Relaxed structures: GeI2 on In2Se3-tet

In the stack, the two sheets are strained by up to about 3% to share a cell.

The stack (Ge12I24In26Se39), relaxed in r2SCAN+rVV10:
101
Lattice="14.5919 0 0 -7.296 12.637 0 0 0 27.8876" pbc="T T F"
Se 0 0 7.007
Se 10.663 0.972 7.006
Se 6.733 1.945 7.008
Se 2.806 2.916 7.005
Se -1.122 3.887 7.006
Se 9.541 4.859 7.008
Se 5.614 5.833 7.008
Se 1.682 6.805 7.006
Se -2.244 7.778 7.006
Se 8.419 8.749 7.005
Se 4.49 9.721 7.006
Se 0.561 10.692 7.006
Se -3.368 11.665 7.006
In 2.244 0.649 8.315
In 12.908 1.618 8.315
In 8.98 2.589 8.315
In 5.048 3.566 8.316
In 1.123 4.538 8.314
In -2.804 5.509 8.313
In 7.86 6.483 8.315
In 3.927 7.454 8.313
In 0 8.425 8.317
In -3.928 9.396 8.314
In 6.736 10.369 8.315
In 2.805 11.34 8.314
In -1.123 12.311 8.313
Se 8.418 0.325 9.997
Se 4.49 1.295 9.996
Se 0.564 2.267 9.994
Se 11.225 3.24 9.996
Se 7.296 4.212 9.996
Se 3.369 5.184 9.994
Se -0.561 6.155 9.989
Se 10.1 7.128 9.996
Se 6.173 8.102 9.995
Se 2.245 9.074 9.99
Se -1.685 10.044 9.992
Se -5.613 11.016 9.996
Se 5.051 11.991 9.995
In 8.418 0.33 12.511
In 4.495 1.295 12.51
In 0.563 2.265 12.508
In 11.222 3.241 12.509
In 7.296 4.212 12.508
In 3.374 5.181 12.506
In -0.564 6.152 12.5
In 10.095 7.125 12.51
In 6.173 8.1 12.508
In 2.247 9.077 12.501
In -1.688 10.048 12.504
In -5.613 11.017 12.51
In 5.053 11.991 12.51
Se 0.003 0 13.75
Se 10.662 0.973 13.749
Se 2.813 2.919 13.741
Se -1.114 3.884 13.734
Se 9.543 4.855 13.749
Se 5.616 5.839 13.745
Se 1.686 6.809 13.715
Se -2.246 7.767 13.725
Se 8.417 8.747 13.749
Se 4.484 9.728 13.739
Se 0.551 10.692 13.729
Se -3.371 11.661 13.746
Se 6.732 1.947 13.752
I 5.179 0.174 17.374
I 12.47 0.169 17.372
I 1.516 2.272 17.38
I 8.824 2.278 17.369
I -2.134 4.39 17.388
I 5.171 4.372 17.377
I 1.522 6.482 17.409
I 8.818 6.493 17.373
I -2.119 8.608 17.397
I 5.18 8.584 17.383
I -5.769 10.704 17.37
I 1.54 10.701 17.393
Ge 0.31 0.17 19.139
Ge 7.604 0.171 19.141
Ge 3.961 2.279 19.14
Ge 11.255 2.278 19.14
Ge 0.312 4.382 19.145
Ge 7.607 4.382 19.138
Ge -3.339 6.485 19.143
Ge 3.959 6.489 19.144
Ge 0.311 8.597 19.147
Ge 7.607 8.596 19.14
Ge -3.338 10.699 19.141
Ge 3.956 10.702 19.142
I 2.741 0.17 20.893
I 10.039 0.169 20.892
I -0.908 2.275 20.893
I 6.39 2.276 20.891
I 2.74 4.381 20.892
I 10.037 4.383 20.891
I -0.907 6.489 20.892
I 6.391 6.488 20.892
I -4.554 8.597 20.893
I 2.744 8.593 20.893
I -0.905 10.703 20.892
I 6.391 10.7 20.894
